Relaxed structures from a DFT study of N at the Σ5 (310)[001] symmetric tilt grain boundary in bcc Mo

They can include metastable forms and reference structures, such as a clean host or a free molecule. Learned potentials proposed many of the starting structures, and made any amorphous part.

A periodic cell (Mo130N), relaxed in r2SCAN with the first 15 atoms held:
131
Lattice="7.8769 4.9818 0 -7.8769 4.9818 0 0 0 26.3914" pbc="T T T"
Mo -4.726 4.444 0
Mo -1.575 4.444 0
Mo 1.575 4.444 0
Mo 4.726 4.444 0
Mo 0 9.426 0
Mo -1.998 1.502 1.194
Mo 1.153 1.502 1.194
Mo -3.573 6.484 1.194
Mo -0.422 6.484 1.194
Mo 2.728 6.484 1.194
Mo -1.153 1.502 25.198
Mo 1.998 1.502 25.198
Mo -2.728 6.484 25.198
Mo 0.422 6.484 25.198
Mo 3.573 6.484 25.198
Mo -3.469 3.497 2.11
Mo -0.318 3.498 2.11
Mo 2.833 3.498 2.109
Mo -1.894 8.48 2.11
Mo 1.257 8.479 2.11
Mo -0.337 0.487 3.106
Mo -5.064 5.469 3.107
Mo -1.912 5.468 3.107
Mo 1.238 5.468 3.108
Mo 4.388 5.468 3.107
Mo -1.905 2.496 4.11
Mo 1.245 2.496 4.111
Mo -3.48 7.477 4.113
Mo -0.329 7.479 4.111
Mo 2.821 7.478 4.113
Mo -6.63 4.48 5.095
Mo -3.48 4.479 5.093
Mo -0.329 4.481 5.095
Mo 2.822 4.481 5.094
Mo 5.973 4.481 5.097
Mo -0.329 1.49 6.087
Mo -5.055 6.471 6.088
Mo -1.905 6.471 6.085
Mo 1.245 6.472 6.088
Mo 4.396 6.471 6.086
Mo -5.056 3.488 7.098
Mo -1.908 3.49 7.092
Mo 1.247 3.49 7.095
Mo 4.399 3.491 7.09
Mo -0.328 8.47 7.094
Mo -6.632 5.477 8.08
Mo -3.482 5.481 8.074
Mo -0.327 5.481 8.086
Mo 2.823 5.479 8.087
Mo 5.971 5.478 8.09
Mo -3.476 2.477 9.067
Mo -0.323 2.478 9.064
Mo 2.831 2.493 9.071
Mo -1.899 7.461 9.064
Mo 1.249 7.466 9.07
Mo -5.062 4.489 10.09
Mo -1.91 4.485 10.077
Mo 1.25 4.493 10.074
Mo 4.393 4.489 10.08
Mo -0.343 9.467 10.08
Mo 1.274 1.458 11.025
Mo -3.451 6.45 11.04
Mo -1.878 1.477 11.078
Mo -0.314 6.475 11.075
Mo 2.839 6.454 11.075
Mo -3.573 3.472 11.988
Mo -0.438 3.527 11.953
Mo 2.712 3.456 12.05
Mo -2.015 8.457 12.018
Mo 1.148 8.461 11.996
Mo -0.051 0.612 13.159
N 1.577 1.953 13.197
Mo -1.559 5.524 13.206
Mo 4.714 5.525 13.183
Mo -4.671 5.596 13.233
Mo 1.578 5.579 13.196
Mo 0.442 3.452 14.343
Mo -2.71 3.475 14.377
Mo 3.591 3.526 14.439
Mo -1.152 8.454 14.407
Mo 2.005 8.458 14.398
Mo -2.846 6.46 15.313
Mo 0.314 6.455 15.317
Mo 3.468 6.476 15.318
Mo -1.273 1.469 15.352
Mo 1.879 1.457 15.37
Mo -4.384 4.487 16.313
Mo -1.243 4.491 16.312
Mo 1.9 4.494 16.317
Mo 5.06 4.487 16.315
Mo 0.336 9.473 16.303
Mo -2.827 2.48 17.328
Mo 0.322 2.494 17.321
Mo 3.475 2.479 17.329
Mo -1.25 7.46 17.325
Mo 1.902 7.466 17.322
Mo -5.969 5.478 18.315
Mo -2.817 5.479 18.304
Mo 0.33 5.48 18.307
Mo 3.481 5.482 18.309
Mo 6.635 5.482 18.32
Mo -4.399 3.489 19.299
Mo -1.249 3.492 19.302
Mo 1.903 3.491 19.297
Mo 5.059 3.491 19.3
Mo 0.329 8.47 19.295
Mo 0.326 1.49 20.304
Mo -4.398 6.472 20.306
Mo -1.247 6.471 20.307
Mo 1.904 6.472 20.304
Mo 5.054 6.471 20.307
Mo -5.971 4.479 21.298
Mo -2.82 4.481 21.295
Mo 0.331 4.479 21.298
Mo 3.482 4.481 21.298
Mo 6.633 4.478 21.299
Mo -1.245 2.495 22.28
Mo 1.906 2.496 22.281
Mo -2.82 7.477 22.282
Mo 0.331 7.478 22.279
Mo 3.481 7.478 22.282
Mo 0.337 0.487 23.285
Mo -4.39 5.469 23.287
Mo -1.239 5.468 23.285
Mo 1.912 5.469 23.284
Mo 5.063 5.468 23.285
Mo -2.833 3.497 24.283
Mo 0.318 3.497 24.284
Mo 3.468 3.497 24.283
Mo -1.258 8.479 24.284
Mo 1.893 8.479 24.285

A periodic cell (Mo130N), relaxed in r2SCAN with the first 15 atoms held:
131
Lattice="7.8769 4.9818 0 -7.8769 4.9818 0 0 0 26.3914" pbc="T T T"
Mo -4.726 4.444 0
Mo -1.575 4.444 0
Mo 1.575 4.444 0
Mo 4.726 4.444 0
Mo 0 9.426 0
Mo -1.998 1.502 1.194
Mo 1.153 1.502 1.194
Mo -3.573 6.484 1.194
Mo -0.422 6.484 1.194
Mo 2.728 6.484 1.194
Mo -1.153 1.502 25.198
Mo 1.998 1.502 25.198
Mo -2.728 6.484 25.198
Mo 0.422 6.484 25.198
Mo 3.573 6.484 25.198
Mo -3.465 3.497 2.107
Mo -0.313 3.497 2.107
Mo 2.838 3.498 2.107
Mo -1.888 8.48 2.109
Mo 1.262 8.48 2.11
Mo -0.33 0.487 3.106
Mo -5.057 5.47 3.104
Mo -1.906 5.469 3.105
Mo 1.245 5.468 3.106
Mo 4.396 5.467 3.105
Mo -1.893 2.495 4.108
Mo 1.257 2.496 4.11
Mo -3.471 7.478 4.109
Mo -0.32 7.479 4.11
Mo 2.831 7.48 4.11
Mo -6.62 4.484 5.096
Mo -3.467 4.48 5.089
Mo -0.317 4.482 5.09
Mo 2.833 4.482 5.092
Mo 5.983 4.482 5.095
Mo -0.315 1.491 6.086
Mo -5.044 6.472 6.083
Mo -1.891 6.473 6.081
Mo 1.26 6.472 6.083
Mo 4.411 6.472 6.081
Mo -5.039 3.488 7.091
Mo -1.887 3.488 7.083
Mo 1.262 3.489 7.092
Mo 4.412 3.492 7.088
Mo -0.31 8.472 7.092
Mo -6.613 5.483 8.098
Mo -3.457 5.475 8.065
Mo -0.304 5.478 8.081
Mo 2.839 5.479 8.083
Mo 5.99 5.483 8.084
Mo -1.875 7.477 9.049
Mo -3.46 2.477 9.053
Mo -0.293 2.477 9.071
Mo 2.836 2.482 9.061
Mo 1.267 7.464 9.065
Mo -5.03 4.488 10.05
Mo -1.871 4.492 10.045
Mo 1.27 4.491 10.075
Mo 4.405 4.488 10.075
Mo -0.335 9.476 10.084
Mo -3.414 6.459 10.999
Mo -1.894 1.5 11.052
Mo 1.311 1.458 11.118
Mo -0.285 6.48 11.069
Mo 2.848 6.483 11.062
Mo -3.489 3.494 11.951
Mo -0.365 3.497 11.985
Mo 2.763 3.498 11.994
Mo -1.991 8.428 12.015
Mo 1.182 8.494 11.985
Mo -0.359 0.684 13.157
N -6.298 5.346 13.197
Mo -1.458 5.546 13.213
Mo 4.616 5.547 13.178
Mo 1.58 5.59 13.196
Mo -4.361 5.67 13.233
Mo -2.733 3.445 14.379
Mo 0.393 3.496 14.399
Mo 3.52 3.496 14.408
Mo -1.232 8.475 14.444
Mo 1.971 8.495 14.411
Mo 1.842 1.459 15.275
Mo -2.829 6.483 15.34
Mo 0.306 6.484 15.33
Mo 3.439 6.482 15.324
Mo -1.309 1.479 15.392
Mo -4.391 4.497 16.31
Mo -1.253 4.491 16.317
Mo 1.882 4.493 16.316
Mo 5.024 4.494 16.347
Mo 0.305 9.472 16.344
Mo -2.848 2.496 17.343
Mo 0.317 2.484 17.33
Mo 3.447 2.48 17.321
Mo -1.264 7.462 17.34
Mo 1.886 7.466 17.327
Mo -5.988 5.485 18.295
Mo -2.836 5.484 18.309
Mo 0.315 5.481 18.311
Mo 3.458 5.48 18.313
Mo 6.611 5.478 18.329
Mo -4.416 3.493 19.301
Mo -1.262 3.494 19.304
Mo 1.889 3.49 19.299
Mo 5.039 3.489 19.309
Mo 0.313 8.472 19.302
Mo 0.318 1.492 20.31
Mo -4.411 6.474 20.307
Mo -1.261 6.473 20.311
Mo 1.89 6.473 20.309
Mo 5.042 6.474 20.311
Mo -5.981 4.484 21.297
Mo -2.83 4.482 21.298
Mo 0.32 4.482 21.301
Mo 3.47 4.483 21.302
Mo 6.621 4.481 21.304
Mo -1.253 2.498 22.284
Mo 1.896 2.498 22.282
Mo -2.831 7.478 22.284
Mo 0.322 7.481 22.283
Mo 3.472 7.48 22.283
Mo 0.331 0.488 23.288
Mo -4.397 5.469 23.287
Mo -1.245 5.469 23.287
Mo 1.906 5.469 23.286
Mo 5.057 5.469 23.286
Mo -2.839 3.498 24.286
Mo 0.313 3.498 24.286
Mo 3.463 3.498 24.286
Mo -1.262 8.48 24.288
Mo 1.888 8.48 24.285

A periodic cell (Mo130N), relaxed in r2SCAN with the first 15 atoms held:
131
Lattice="7.8769 4.9818 0 -7.8769 4.9818 0 0 0 26.3914" pbc="T T T"
Mo -4.726 4.444 0
Mo -1.575 4.444 0
Mo 1.575 4.444 0
Mo 4.726 4.444 0
Mo 0 9.426 0
Mo -1.998 1.502 1.194
Mo 1.153 1.502 1.194
Mo -3.573 6.484 1.194
Mo -0.422 6.484 1.194
Mo 2.728 6.484 1.194
Mo -1.153 1.502 25.198
Mo 1.998 1.502 25.198
Mo -2.728 6.484 25.198
Mo 0.422 6.484 25.198
Mo 3.573 6.484 25.198
Mo -3.467 3.488 2.102
Mo -0.317 3.489 2.103
Mo 2.833 3.489 2.107
Mo -1.894 8.47 2.102
Mo 1.257 8.471 2.101
Mo -0.337 0.472 3.1
Mo -5.062 5.454 3.097
Mo -1.911 5.455 3.097
Mo 1.239 5.453 3.101
Mo 4.39 5.452 3.1
Mo -1.899 2.476 4.105
Mo 1.247 2.477 4.106
Mo -3.478 7.459 4.107
Mo -0.331 7.457 4.107
Mo 2.822 7.452 4.091
Mo -6.632 4.455 5.08
Mo -3.474 4.454 5.077
Mo -0.327 4.455 5.088
Mo 2.823 4.457 5.09
Mo 5.974 4.456 5.086
Mo -0.331 1.465 6.078
Mo -5.056 6.444 6.074
Mo -1.898 6.447 6.075
Mo 1.246 6.437 6.078
Mo 4.4 6.437 6.076
Mo -5.052 3.431 7.021
Mo -1.897 3.455 7.082
Mo 1.247 3.458 7.093
Mo 4.401 3.458 7.092
Mo -0.331 8.438 7.082
Mo -3.461 5.442 8.046
Mo -0.326 5.435 8.085
Mo 2.825 5.432 8.081
Mo 5.977 5.435 8.083
Mo -6.646 5.451 8.055
Mo -3.451 2.414 9.053
Mo -0.317 2.441 9.085
Mo 2.828 2.45 9.061
Mo -1.899 7.422 9.073
Mo 1.234 7.402 9.053
Mo -5.052 4.363 9.818
Mo -1.909 4.441 10.073
Mo 1.236 4.442 10.093
Mo 4.393 4.437 10.091
Mo -0.341 9.43 10.07
Mo -3.484 6.4 11.034
Mo -1.859 1.448 11.082
Mo 1.309 1.414 11.109
Mo -0.31 6.444 11.081
Mo 2.852 6.424 11.052
N -5.075 4.993 11.72
Mo -3.627 3.489 11.989
Mo -0.432 3.484 12.016
Mo 2.732 3.487 12.046
Mo -2.005 8.416 12.016
Mo 1.199 8.515 12.039
Mo -0.052 0.585 13.244
Mo -1.542 5.562 13.222
Mo 1.576 5.576 13.208
Mo 4.731 5.557 13.18
Mo -4.526 5.753 13.525
Mo -2.76 3.534 14.395
Mo 0.41 3.53 14.408
Mo 3.553 3.566 14.439
Mo -1.178 8.517 14.416
Mo 1.95 8.53 14.45
Mo -1.275 1.537 15.335
Mo 0.319 6.522 15.33
Mo 3.467 6.538 15.314
Mo 1.868 1.557 15.397
Mo -2.816 6.544 15.382
Mo -1.24 4.54 16.333
Mo 1.898 4.558 16.339
Mo 5.053 4.557 16.345
Mo 0.319 9.529 16.343
Mo -4.392 4.545 16.366
Mo -2.83 2.537 17.333
Mo -1.245 7.514 17.347
Mo 1.901 7.517 17.338
Mo 0.311 2.538 17.351
Mo 3.473 2.541 17.361
Mo -5.979 5.524 18.336
Mo -2.823 5.524 18.332
Mo 0.326 5.526 18.321
Mo 3.475 5.531 18.318
Mo 6.622 5.525 18.325
Mo -4.401 3.526 19.321
Mo -1.249 3.528 19.312
Mo 1.899 3.532 19.317
Mo 5.052 3.531 19.318
Mo 0.324 8.511 19.312
Mo 0.323 1.523 20.323
Mo -4.402 6.505 20.322
Mo -1.252 6.504 20.32
Mo 1.899 6.506 20.318
Mo 5.051 6.507 20.317
Mo -5.975 4.508 21.314
Mo -2.825 4.508 21.312
Mo 0.326 4.508 21.309
Mo 3.477 4.51 21.307
Mo 6.627 4.509 21.31
Mo -1.249 2.519 22.29
Mo 1.901 2.519 22.291
Mo -2.825 7.5 22.292
Mo 0.327 7.501 22.289
Mo 3.477 7.5 22.292
Mo 0.334 0.502 23.293
Mo -4.391 5.484 23.291
Mo -1.241 5.484 23.292
Mo 1.909 5.485 23.291
Mo 5.06 5.483 23.29
Mo -2.838 3.505 24.292
Mo 0.313 3.506 24.291
Mo 3.464 3.506 24.289
Mo -1.262 8.487 24.291
Mo 1.888 8.488 24.291

A periodic cell (Mo130N), relaxed in r2SCAN with the first 15 atoms held:
131
Lattice="7.8769 4.9818 0 -7.8769 4.9818 0 0 0 26.3914" pbc="T T T"
Mo -4.726 4.444 0
Mo -1.575 4.444 0
Mo 1.575 4.444 0
Mo 4.726 4.444 0
Mo 0 9.426 0
Mo -1.998 1.502 1.194
Mo 1.153 1.502 1.194
Mo -3.573 6.484 1.194
Mo -0.422 6.484 1.194
Mo 2.728 6.484 1.194
Mo -1.153 1.502 25.198
Mo 1.998 1.502 25.198
Mo -2.728 6.484 25.198
Mo 0.422 6.484 25.198
Mo 3.573 6.484 25.198
Mo -3.453 3.497 2.102
Mo -0.302 3.497 2.103
Mo 2.847 3.497 2.104
Mo -1.878 8.479 2.101
Mo 1.273 8.479 2.102
Mo -0.315 0.487 3.099
Mo -5.042 5.468 3.101
Mo -1.891 5.467 3.098
Mo 1.261 5.467 3.1
Mo 4.411 5.468 3.1
Mo -1.871 2.497 4.103
Mo 1.279 2.497 4.103
Mo -3.447 7.478 4.099
Mo -0.296 7.479 4.1
Mo 2.855 7.478 4.104
Mo -6.587 4.482 5.084
Mo -3.439 4.481 5.083
Mo -0.286 4.48 5.084
Mo 2.863 4.481 5.084
Mo 6.015 4.48 5.078
Mo -0.278 1.491 6.073
Mo -5.006 6.471 6.075
Mo -1.856 6.467 6.065
Mo 1.295 6.472 6.075
Mo 4.444 6.473 6.072
Mo -4.997 3.491 7.081
Mo -1.848 3.491 7.081
Mo 1.302 3.492 7.083
Mo 4.452 3.488 7.069
Mo -0.267 8.47 7.068
Mo -6.557 5.488 8.081
Mo -3.413 5.475 8.068
Mo -0.261 5.476 8.073
Mo 2.884 5.482 8.07
Mo 6.045 5.484 8.052
Mo -1.821 7.452 9.013
Mo -3.407 2.486 9.052
Mo -0.246 2.49 9.055
Mo 2.894 2.486 9.057
Mo 1.326 7.457 9.052
Mo 4.472 4.504 9.992
Mo -0.225 9.495 10.01
Mo -4.982 4.493 10.067
Mo -1.823 4.482 10.061
Mo 1.324 4.481 10.082
Mo -1.798 1.481 11.028
Mo -3.369 6.422 11.03
Mo 1.359 1.506 11.109
Mo -0.221 6.437 11.055
Mo 2.907 6.456 11.069
Mo -1.795 8.442 11.794
Mo -3.487 3.483 11.975
Mo -0.334 3.47 11.998
Mo 2.991 3.454 11.977
Mo 1.236 8.464 11.969
Mo -0.013 0.519 13.18
N 4.729 3.765 13.196
Mo -4.719 5.526 13.21
Mo -1.576 5.527 13.181
Mo 1.594 5.503 13.21
Mo 4.73 5.751 13.196
Mo -2.812 3.483 14.418
Mo 0.342 3.483 14.424
Mo -1.415 8.437 14.418
Mo 1.91 8.452 14.396
Mo 3.376 3.465 14.599
Mo -1.33 1.476 15.323
Mo 1.798 1.458 15.335
Mo 0.218 6.49 15.283
Mo -2.931 6.423 15.361
Mo 3.375 6.466 15.362
Mo -4.48 4.485 16.331
Mo -1.321 4.496 16.325
Mo 0.251 9.466 16.31
Mo 1.801 4.516 16.382
Mo 4.979 4.507 16.402
Mo -2.892 2.489 17.339
Mo 0.252 2.478 17.34
Mo -1.314 7.471 17.336
Mo 1.823 7.475 17.336
Mo 3.4 2.473 17.377
Mo -6.038 5.48 18.32
Mo -2.888 5.478 18.325
Mo 0.257 5.49 18.313
Mo 3.408 5.487 18.341
Mo 6.571 5.485 18.324
Mo -4.455 3.493 19.31
Mo -1.305 3.493 19.31
Mo 1.841 3.49 19.324
Mo 4.999 3.489 19.323
Mo 0.273 8.475 19.309
Mo 0.278 1.493 20.317
Mo -4.449 6.47 20.326
Mo -1.297 6.473 20.317
Mo 1.852 6.475 20.319
Mo 5.006 6.475 20.32
Mo -6.012 4.481 21.309
Mo -2.86 4.482 21.309
Mo 0.288 4.485 21.307
Mo 3.44 4.481 21.313
Mo 6.592 4.481 21.308
Mo -1.279 2.498 22.289
Mo 1.871 2.498 22.293
Mo -2.855 7.479 22.294
Mo 0.297 7.481 22.289
Mo 3.448 7.48 22.289
Mo 0.314 0.487 23.291
Mo -4.41 5.468 23.294
Mo -1.26 5.469 23.291
Mo 1.89 5.47 23.292
Mo 5.041 5.47 23.292
Mo -2.849 3.497 24.293
Mo 0.302 3.498 24.29
Mo 3.453 3.498 24.293
Mo -1.273 8.48 24.29
Mo 1.877 8.479 24.291

A periodic cell (Mo130N), relaxed in r2SCAN with the first 15 atoms held:
131
Lattice="7.8769 4.9818 0 -7.8769 4.9818 0 0 0 26.3914" pbc="T T T"
Mo -4.726 4.444 0
Mo -1.575 4.444 0
Mo 1.575 4.444 0
Mo 4.726 4.444 0
Mo 0 9.426 0
Mo -1.998 1.502 1.194
Mo 1.153 1.502 1.194
Mo -3.573 6.484 1.194
Mo -0.422 6.484 1.194
Mo 2.728 6.484 1.194
Mo -1.153 1.502 25.198
Mo 1.998 1.502 25.198
Mo -2.728 6.484 25.198
Mo 0.422 6.484 25.198
Mo 3.573 6.484 25.198
Mo -3.458 3.511 2.107
Mo -0.307 3.509 2.105
Mo 2.844 3.51 2.107
Mo -1.882 8.491 2.105
Mo 1.269 8.493 2.107
Mo -0.323 0.508 3.105
Mo -5.05 5.491 3.106
Mo -1.9 5.488 3.103
Mo 1.251 5.489 3.104
Mo 4.402 5.489 3.102
Mo -1.884 2.525 4.106
Mo 1.267 2.525 4.103
Mo -3.461 7.508 4.104
Mo -0.307 7.508 4.104
Mo 2.843 7.509 4.104
Mo -6.604 4.521 5.095
Mo -3.453 4.517 5.09
Mo -0.304 4.518 5.087
Mo 2.848 4.519 5.086
Mo 6.002 4.517 5.087
Mo -0.3 1.536 6.079
Mo -5.026 6.516 6.081
Mo -1.874 6.515 6.073
Mo 1.275 6.519 6.075
Mo 4.428 6.516 6.074
Mo -5.021 3.543 7.085
Mo -1.866 3.542 7.081
Mo 1.277 3.537 7.076
Mo 4.432 3.536 7.074
Mo -0.296 8.525 7.08
Mo -6.586 5.546 8.101
Mo -3.436 5.536 8.084
Mo -0.3 5.54 8.069
Mo 2.863 5.55 8.066
Mo 6.027 5.542 8.073
Mo -3.422 2.543 9.046
Mo 2.865 2.559 9.045
Mo -1.847 7.519 9.032
Mo -0.285 2.526 9.063
Mo 1.289 7.53 9.054
Mo 1.254 4.57 10.018
Mo 4.472 4.576 10.006
Mo -5.012 4.543 10.053
Mo -1.853 4.538 10.06
Mo -0.282 9.523 10.068
Mo -1.817 1.537 11.093
Mo -3.436 6.522 11.059
Mo -0.299 6.519 11.088
Mo 2.872 6.603 11.054
Mo 1.368 1.549 11.172
Mo 2.84 3.846 11.85
Mo -1.91 8.526 11.948
Mo -3.455 3.518 11.951
Mo -0.343 3.53 11.996
Mo 1.22 8.512 11.983
N 2.987 2.014 12.473
Mo -0.017 0.5 13.224
Mo -1.58 5.505 13.187
Mo 4.722 5.507 13.193
Mo 1.531 5.554 13.226
Mo -4.664 5.339 13.413
Mo 3.439 3.291 14.356
Mo -2.765 3.381 14.407
Mo 0.351 3.429 14.421
Mo 1.886 8.322 14.437
Mo -1.223 8.38 14.382
Mo -1.309 1.402 15.324
Mo 3.422 6.367 15.317
Mo 1.813 1.376 15.39
Mo -2.883 6.377 15.355
Mo 0.258 6.394 15.355
Mo -1.285 4.417 16.325
Mo 1.872 4.411 16.305
Mo 4.997 4.408 16.287
Mo 0.266 9.397 16.331
Mo -4.437 4.389 16.351
Mo -2.866 2.409 17.328
Mo 0.277 2.421 17.341
Mo 3.433 2.415 17.326
Mo -1.297 7.402 17.332
Mo 1.861 7.39 17.342
Mo -6.015 5.413 18.323
Mo -2.864 5.417 18.319
Mo 0.289 5.419 18.319
Mo 3.44 5.416 18.303
Mo 6.585 5.422 18.312
Mo -4.431 3.432 19.314
Mo -1.282 3.438 19.305
Mo 1.871 3.437 19.302
Mo 5.02 3.439 19.299
Mo 0.294 8.418 19.306
Mo 0.299 1.443 20.313
Mo -4.426 6.427 20.31
Mo -1.275 6.427 20.311
Mo 1.876 6.424 20.313
Mo 5.026 6.425 20.309
Mo -5.996 4.443 21.307
Mo -2.844 4.443 21.305
Mo 0.308 4.442 21.305
Mo 3.458 4.443 21.3
Mo 6.606 4.442 21.302
Mo -1.264 2.465 22.284
Mo 1.887 2.466 22.285
Mo -2.84 7.448 22.283
Mo 0.31 7.448 22.284
Mo 3.462 7.447 22.286
Mo 0.324 0.465 23.291
Mo -4.401 5.447 23.29
Mo -1.25 5.447 23.289
Mo 1.9 5.447 23.29
Mo 5.051 5.447 23.289
Mo -2.839 3.485 24.29
Mo 0.311 3.485 24.288
Mo 3.462 3.485 24.287
Mo -1.264 8.467 24.288
Mo 1.887 8.466 24.289

A periodic cell (Mo130N), relaxed in r2SCAN with the first 15 atoms held:
131
Lattice="7.8769 4.9818 0 -7.8769 4.9818 0 0 0 26.3914" pbc="T T T"
Mo -4.726 4.444 0
Mo -1.575 4.444 0
Mo 1.575 4.444 0
Mo 4.726 4.444 0
Mo 0 9.426 0
Mo -1.998 1.502 1.194
Mo 1.153 1.502 1.194
Mo -3.573 6.484 1.194
Mo -0.422 6.484 1.194
Mo 2.728 6.484 1.194
Mo -1.153 1.502 25.198
Mo 1.998 1.502 25.198
Mo -2.728 6.484 25.198
Mo 0.422 6.484 25.198
Mo 3.573 6.484 25.198
Mo -3.48 3.478 2.111
Mo -0.329 3.477 2.11
Mo 2.823 3.476 2.108
Mo -1.903 8.459 2.108
Mo 1.247 8.46 2.109
Mo -0.348 0.451 3.106
Mo -5.074 5.433 3.106
Mo -1.924 5.435 3.106
Mo 1.226 5.434 3.1
Mo 4.377 5.433 3.104
Mo -1.924 2.447 4.114
Mo 1.229 2.447 4.114
Mo -3.497 7.427 4.115
Mo -0.346 7.428 4.114
Mo 2.804 7.428 4.114
Mo -6.649 4.421 5.095
Mo -3.501 4.42 5.1
Mo -0.35 4.418 5.095
Mo 2.802 4.417 5.091
Mo 5.953 4.418 5.092
Mo -0.354 1.415 6.094
Mo -5.081 6.398 6.094
Mo -1.932 6.397 6.095
Mo 1.225 6.399 6.083
Mo 4.373 6.394 6.091
Mo -5.081 3.4 7.094
Mo -1.935 3.398 7.096
Mo 1.217 3.398 7.095
Mo 4.371 3.395 7.097
Mo -0.357 8.384 7.095
Mo -6.662 5.38 8.087
Mo -3.518 5.38 8.1
Mo -0.367 5.366 8.07
Mo 2.793 5.36 8.062
Mo 5.944 5.373 8.076
Mo -3.517 2.366 9.086
Mo -0.352 2.367 9.088
Mo 2.797 2.362 9.094
Mo -1.94 7.348 9.09
Mo 1.205 7.363 9.057
Mo -1.983 4.323 10.061
Mo 1.191 4.342 10.075
Mo 4.364 4.33 10.077
Mo -5.131 4.352 10.089
Mo -0.366 9.355 10.082
Mo -1.891 1.339 11.017
Mo -0.283 6.336 10.963
Mo 2.785 6.273 10.961
Mo 1.282 1.372 11.068
Mo -3.432 6.284 11.133
Mo 2.685 3.429 12.037
Mo -0.559 3.419 12.063
Mo 1.032 8.345 12.099
Mo -2.015 8.386 12.063
Mo -3.894 3.201 12.162
N -2.33 4.538 12.279
Mo 0.016 0.622 13.198
Mo 4.779 5.59 13.209
Mo 1.685 5.651 13.224
Mo -4.791 5.622 13.251
Mo -1.264 5.914 13.336
Mo 0.428 3.619 14.402
Mo 3.573 3.589 14.41
Mo -2.691 3.69 14.369
Mo -1.167 8.629 14.448
Mo 1.985 8.592 14.433
Mo 1.909 1.603 15.31
Mo -1.245 1.651 15.289
Mo -2.797 6.615 15.35
Mo 3.512 6.613 15.29
Mo 0.387 6.626 15.372
Mo -4.35 4.616 16.315
Mo -1.202 4.631 16.316
Mo 1.945 4.609 16.326
Mo 5.075 4.632 16.336
Mo 0.356 9.608 16.353
Mo -2.793 2.607 17.305
Mo 0.353 2.602 17.327
Mo 3.504 2.595 17.334
Mo -1.22 7.582 17.343
Mo 1.94 7.577 17.335
Mo -5.947 5.582 18.313
Mo -2.794 5.58 18.317
Mo 0.359 5.58 18.324
Mo 3.509 5.584 18.304
Mo 6.653 5.586 18.304
Mo -4.374 3.578 19.298
Mo -1.225 3.576 19.297
Mo 1.924 3.576 19.303
Mo 5.074 3.578 19.307
Mo 0.351 8.561 19.313
Mo 0.345 1.567 20.308
Mo -4.382 6.546 20.31
Mo -1.232 6.546 20.31
Mo 1.919 6.546 20.312
Mo 5.07 6.549 20.303
Mo -5.959 4.542 21.3
Mo -2.807 4.542 21.301
Mo 0.343 4.541 21.301
Mo 3.493 4.544 21.297
Mo 6.643 4.546 21.298
Mo -1.236 2.547 22.283
Mo 1.915 2.546 22.283
Mo -2.812 7.529 22.285
Mo 0.34 7.527 22.286
Mo 3.491 7.529 22.283
Mo 0.341 0.522 23.283
Mo -4.385 5.505 23.284
Mo -1.234 5.505 23.284
Mo 1.917 5.505 23.286
Mo 5.067 5.505 23.284
Mo -2.833 3.518 24.283
Mo 0.318 3.517 24.283
Mo 3.468 3.518 24.283
Mo -1.258 8.501 24.283
Mo 1.893 8.5 24.283
